Relaxed structures from a DFT study of gaseous HN3; name: hydrazoic acid

They can include metastable forms and fragments. An ion may have rearranged or come apart. Learned potentials proposed many of the starting structures.

The neutral form of the molecule with SMILES [N-]=[N+]=N (1 H and 3 N atoms, singlet), relaxed in ωB97X-D3(BJ):
4
pbc="F F F"
N 1.553 -0.167 -0.197
N 0.468 0.051 -0.025
N -0.684 0.437 0.209
H -1.336 -0.321 0.014

The cation of the molecule with SMILES [N-]=[N+]=N (1 H and 3 N atoms, charge +1, doublet), relaxed in ωB97X-D3(BJ):
4
pbc="F F F"
N 1.543 -0.308 -0.253
N 0.491 -0.017 -0.047
N -0.638 0.503 0.256
H -1.396 -0.178 0.044

The anion of the molecule with SMILES [N-]=[N+]=N (1 H and 3 N atoms, charge -1, doublet), relaxed in ωB97X-D3(BJ):
4
pbc="F F F"
N 1.591 -0.072 -0.185
N 0.42 -0.296 -0.156
N -0.596 0.481 0.245
H -1.414 -0.113 0.097

The neutral form of the molecule with SMILES [N]=[N+]=[N-] (3 N atoms, doublet), relaxed in ωB97X-D3(BJ):
3
pbc="F F F"
N -1.158 0.168 0
N 0 0 0
N 1.158 -0.168 0

The cation of the molecule with SMILES [N]=[N+]=[N-] (3 N atoms, charge +1, triplet), relaxed in ωB97X-D3(BJ):
3
pbc="F F F"
N -1.167 0.167 -0.025
N 0 0 0
N 1.167 -0.167 0.025

The anion of the molecule with SMILES [N]=[N+]=[N-] (3 N atoms, charge -1, singlet), relaxed in ωB97X-D3(BJ):
3
pbc="F F F"
N -1.164 0.151 0.001
N 0 0 0
N 1.164 -0.15 -0.001
